Relaxed structures from a DFT study of C on O's site next to Ge on Si's site in SiO2 (P3221)

They can include metastable forms, forms that only their symmetry keeps from distorting, and reference structures, such as a clean host or a free molecule. Many lattices were held, and may come from another functional. Learned potentials proposed many of the starting structures, and made any amorphous part.

A supercell with the defect (1 C, 1 Ge, 47 O and 23 Si atoms, charge -1, net moment 1 μB), relaxed in r2SCAN:
72
Lattice="0 -8.5203 -5.416 0 8.5203 -5.416 9.8384 0 -5.416" pbc="T T T"
O 8.169 0.605 -13.787
O 8.728 3.111 -13.252
O 6.355 -1.199 -13.163
Si 9.693 -4.25 -12.645
Si 7.275 -0.013 -12.589
Si 9.645 4.273 -12.603
O 8.762 -3.108 -11.987
O 6.327 1.122 -11.959
O 8.712 5.426 -11.974
O 3.29 -0.596 -11.519
O 5.723 3.645 -11.509
O 8.253 -0.588 -11.436
Si 3.781 -1.976 -10.839
Si 8.732 -1.997 -10.812
Si 6.222 2.282 -10.837
Si 8.693 6.54 -10.795
O 7.647 -6.044 -10.168
O 5.233 -1.752 -10.173
O 2.749 2.528 -10.173
O 7.674 2.508 -10.162
O 7.706 -2.495 -9.671
O 2.739 -2.449 -9.714
O 0.282 1.781 -9.674
O 5.211 1.776 -9.676
O 7.712 6.037 -9.616
Si 8.668 -6.522 -9.011
Si 6.235 -2.307 -9.026
Si 1.324 -2.229 -8.985
Si 3.758 2.011 -9.023
Si 8.69 1.986 -9.021
Si 6.235 6.304 -9.008
O 5.752 -3.726 -8.45
O 0.738 -3.624 -8.419
O 3.228 0.629 -8.39
O 8.202 0.574 -8.407
O 5.687 4.896 -8.419
O 3.993 -5.627 -7.88
O 6.325 -1.192 -7.852
O 1.329 -1.069 -7.857
O 3.833 3.124 -7.854
O 8.765 3.096 -7.845
Si 4.732 -4.3 -7.283
Si 7.256 -0.029 -7.239
Si 2.269 0.072 -7.197
Si 4.78 4.274 -7.237
C 3.488 -3.11 -6.881
O 6.34 1.168 -6.676
O 1.3 1.271 -6.678
O 1.393 -7.361 -6.572
O 3.856 5.403 -6.561
O 0.777 -4.867 -6.058
O 5.724 3.635 -6.085
O 8.169 -0.598 -6.034
O 0.732 3.701 -5.991
O 3.138 -0.359 -5.918
Ge 3.74 -1.984 -5.47
Si 6.219 2.229 -5.466
Si 1.302 -6.243 -5.412
Si 1.286 2.295 -5.427
O 2.748 2.51 -4.787
O 0.313 6.788 -4.751
O 0.353 -1.788 -4.749
O 5.309 -1.565 -4.719
O 5.184 1.624 -4.394
O 0.305 1.751 -4.261
O 2.824 -2.448 -4.009
Si 3.762 1.887 -3.682
Si 1.315 -2.261 -3.531
O 3.148 0.53 -3.061
O 0.744 -3.655 -2.939
O 1.262 -1.152 -2.341
Si 2.282 -0.016 -1.814

A supercell with the defect (1 C, 1 Ge, 47 O and 23 Si atoms, charge -1, net moment 1 μB), relaxed in HSE06:
72
Lattice="0 -8.5203 -5.416 0 8.5203 -5.416 9.8384 0 -5.416" pbc="T T T"
O 8.17 0.619 -13.777
O 8.734 3.122 -13.261
O 6.353 -1.182 -13.18
Si 9.704 -4.253 -12.644
Si 7.275 -0.011 -12.591
Si 9.65 4.275 -12.604
O 8.775 -3.121 -11.975
O 8.72 5.417 -11.96
O 6.334 1.117 -11.948
O 3.3 -0.608 -11.527
O 8.25 -0.604 -11.451
O 5.718 3.637 -11.513
Si 3.78 -1.983 -10.838
Si 8.728 -2.003 -10.813
Si 6.215 2.28 -10.836
Si 8.692 6.535 -10.792
O 7.629 -6.043 -10.156
O 5.222 -1.757 -10.159
O 2.734 2.519 -10.155
O 7.657 2.513 -10.148
O 2.727 -2.452 -9.73
O 7.695 -2.494 -9.682
O 0.264 1.783 -9.687
O 5.199 1.775 -9.685
O 7.698 6.043 -9.625
Si 8.661 -6.514 -9.01
Si 6.235 -2.304 -9.024
Si 1.327 -2.227 -8.983
Si 3.756 2.013 -9.018
Si 8.685 1.993 -9.024
Si 6.228 6.309 -9.009
O 5.768 -3.719 -8.438
O 0.746 -3.616 -8.408
O 3.244 0.636 -8.371
O 8.206 0.586 -8.401
O 5.694 4.906 -8.407
O 4.001 -5.614 -7.895
O 6.335 -1.185 -7.86
O 1.346 -1.064 -7.865
O 3.841 3.134 -7.863
O 8.779 3.102 -7.853
Si 4.738 -4.295 -7.286
Si 7.266 -0.03 -7.24
Si 2.279 0.07 -7.194
Si 4.787 4.273 -7.237
C 3.505 -3.1 -6.889
O 6.352 1.158 -6.666
O 1.311 1.263 -6.674
O 1.404 -7.374 -6.558
O 3.867 5.395 -6.554
O 0.789 -4.881 -6.068
O 5.727 3.623 -6.095
O 8.179 -0.609 -6.045
O 0.738 3.691 -6.006
O 3.135 -0.372 -5.914
Ge 3.732 -1.987 -5.469
Si 6.215 2.223 -5.466
Si 1.298 -6.252 -5.409
Si 1.282 2.289 -5.431
O 2.733 2.509 -4.777
O 0.338 -1.781 -4.738
O 5.289 -1.582 -4.716
O 0.301 6.787 -4.734
O 5.167 1.623 -4.409
O 0.287 1.751 -4.28
O 2.806 -2.456 -4.03
Si 3.758 1.894 -3.683
Si 1.309 -2.255 -3.533
O 3.154 0.542 -3.05
O 0.741 -3.641 -2.934
O 1.277 -1.147 -2.348
Si 2.293 -0.018 -1.811

A supercell with the defect (1 C, 1 Ge, 47 O and 23 Si atoms, charge -1, net moment 1 μB), relaxed in PBEsol:
72
Lattice="0 -8.5203 -5.416 0 8.5203 -5.416 9.8384 0 -5.416" pbc="T T T"
O 8.165 0.584 -13.801
O 6.323 -1.202 -13.16
O 8.713 3.099 -13.23
Si 9.685 -4.253 -12.641
Si 7.255 -0.011 -12.591
Si 9.642 4.275 -12.603
O 8.744 -3.097 -12.003
O 6.306 1.145 -11.982
O 8.703 5.441 -11.986
O 3.289 -0.57 -11.498
O 5.697 3.677 -11.484
O 8.231 -0.574 -11.419
Si 3.792 -1.965 -10.84
Si 8.729 -1.993 -10.81
Si 6.218 2.297 -10.838
Si 8.712 6.549 -10.789
O 7.667 -6.029 -10.179
O 5.26 -1.734 -10.188
O 2.768 2.531 -10.189
O 7.688 2.527 -10.18
O 2.771 -2.467 -9.699
O 0.301 1.767 -9.654
O 5.232 1.765 -9.658
O 7.724 -2.513 -9.649
O 7.733 6.039 -9.6
Si 8.673 -6.528 -9.005
Si 6.238 -2.313 -9.021
Si 1.346 -2.245 -8.969
Si 3.763 2.002 -9.02
Si 8.689 1.983 -9.025
Si 6.235 6.299 -9.018
O 5.738 -3.743 -8.461
O 0.741 -3.653 -8.431
O 3.232 0.606 -8.399
O 8.196 0.556 -8.429
O 5.694 4.874 -8.439
O 3.967 -5.638 -7.855
O 6.314 -1.207 -7.827
O 1.308 -1.074 -7.84
O 3.818 3.115 -7.839
O 8.749 3.081 -7.826
Si 4.704 -4.29 -7.28
Si 7.257 -0.03 -7.235
Si 2.265 0.07 -7.193
Si 4.778 4.275 -7.241
C 3.444 -3.085 -6.919
O 6.332 1.178 -6.686
O 1.29 1.283 -6.693
O 1.372 -7.352 -6.59
O 3.85 5.423 -6.585
O 5.724 3.655 -6.069
O 0.773 -4.848 -6.034
O 8.187 -0.574 -6.02
O 0.738 3.724 -5.979
O 3.136 -0.342 -5.895
Ge 3.736 -1.983 -5.483
Si 6.225 2.237 -5.462
Si 1.304 -6.241 -5.41
Si 1.291 2.303 -5.428
O 0.366 -1.773 -4.766
O 5.321 -1.572 -4.754
O 2.766 2.525 -4.799
O 0.346 6.786 -4.756
O 5.203 1.618 -4.373
O 0.319 1.744 -4.25
O 2.841 -2.467 -4.009
Si 3.763 1.883 -3.679
Si 1.32 -2.27 -3.539
O 3.146 0.51 -3.076
O 0.74 -3.676 -2.964
O 1.255 -1.171 -2.328
Si 2.276 -0.018 -1.813

A supercell with the defect (1 C, 1 Ge, 47 O and 23 Si atoms, charge -1, net moment 1 μB), relaxed in RPBE:
72
Lattice="0 -8.5203 -5.416 0 8.5203 -5.416 9.8384 0 -5.416" pbc="T T T"
O 8.162 0.569 -13.818
O 8.701 3.088 -13.219
O 6.31 -1.211 -13.147
Si 9.671 -4.251 -12.64
Si 7.247 -0.01 -12.594
Si 9.635 4.274 -12.602
O 8.722 -3.088 -12.012
O 6.291 1.157 -11.999
O 8.685 5.445 -11.997
O 3.286 -0.553 -11.487
O 5.707 3.699 -11.468
O 8.23 -0.554 -11.41
Si 3.791 -1.96 -10.84
Si 8.73 -1.984 -10.81
Si 6.225 2.304 -10.839
Si 8.71 6.551 -10.79
O 7.689 -6.018 -10.196
O 5.27 -1.728 -10.2
O 2.785 2.547 -10.207
O 7.708 2.529 -10.194
O 2.78 -2.473 -9.687
O 7.737 -2.513 -9.633
O 0.321 1.758 -9.642
O 5.248 1.758 -9.648
O 7.753 6.024 -9.582
Si 8.679 -6.534 -9.008
Si 6.238 -2.317 -9.021
Si 1.342 -2.247 -8.972
Si 3.766 1.999 -9.026
Si 8.695 1.975 -9.023
Si 6.243 6.289 -9.015
O 5.736 -3.757 -8.473
O 0.734 -3.664 -8.44
O 8.193 0.541 -8.436
O 3.223 0.592 -8.425
O 5.693 4.856 -8.447
O 3.958 -5.652 -7.827
O 6.289 -1.211 -7.816
O 1.287 -1.077 -7.833
O 3.805 3.103 -7.827
O 8.73 3.075 -7.816
Si 4.703 -4.291 -7.276
Si 7.243 -0.03 -7.234
Si 2.259 0.073 -7.2
Si 4.769 4.274 -7.239
C 3.428 -3.098 -6.922
O 6.313 1.188 -6.695
O 1.286 1.294 -6.696
O 1.358 -7.339 -6.605
O 3.83 5.429 -6.594
O 5.722 3.673 -6.055
O 0.764 -4.831 -6.021
O 8.177 -0.562 -6.009
O 0.739 3.74 -5.967
O 3.149 -0.33 -5.908
Ge 3.745 -1.987 -5.49
Si 6.231 2.246 -5.46
Si 1.308 -6.232 -5.412
Si 1.3 2.313 -5.422
O 0.38 -1.766 -4.779
O 5.349 -1.569 -4.765
O 2.784 2.544 -4.797
O 0.356 6.797 -4.774
O 5.225 1.619 -4.351
O 0.338 1.738 -4.234
O 2.851 -2.484 -3.999
Si 3.771 1.882 -3.67
Si 1.323 -2.277 -3.541
O 3.149 0.497 -3.085
O 0.737 -3.691 -2.974
O 1.245 -1.176 -2.324
Si 2.269 -0.015 -1.815
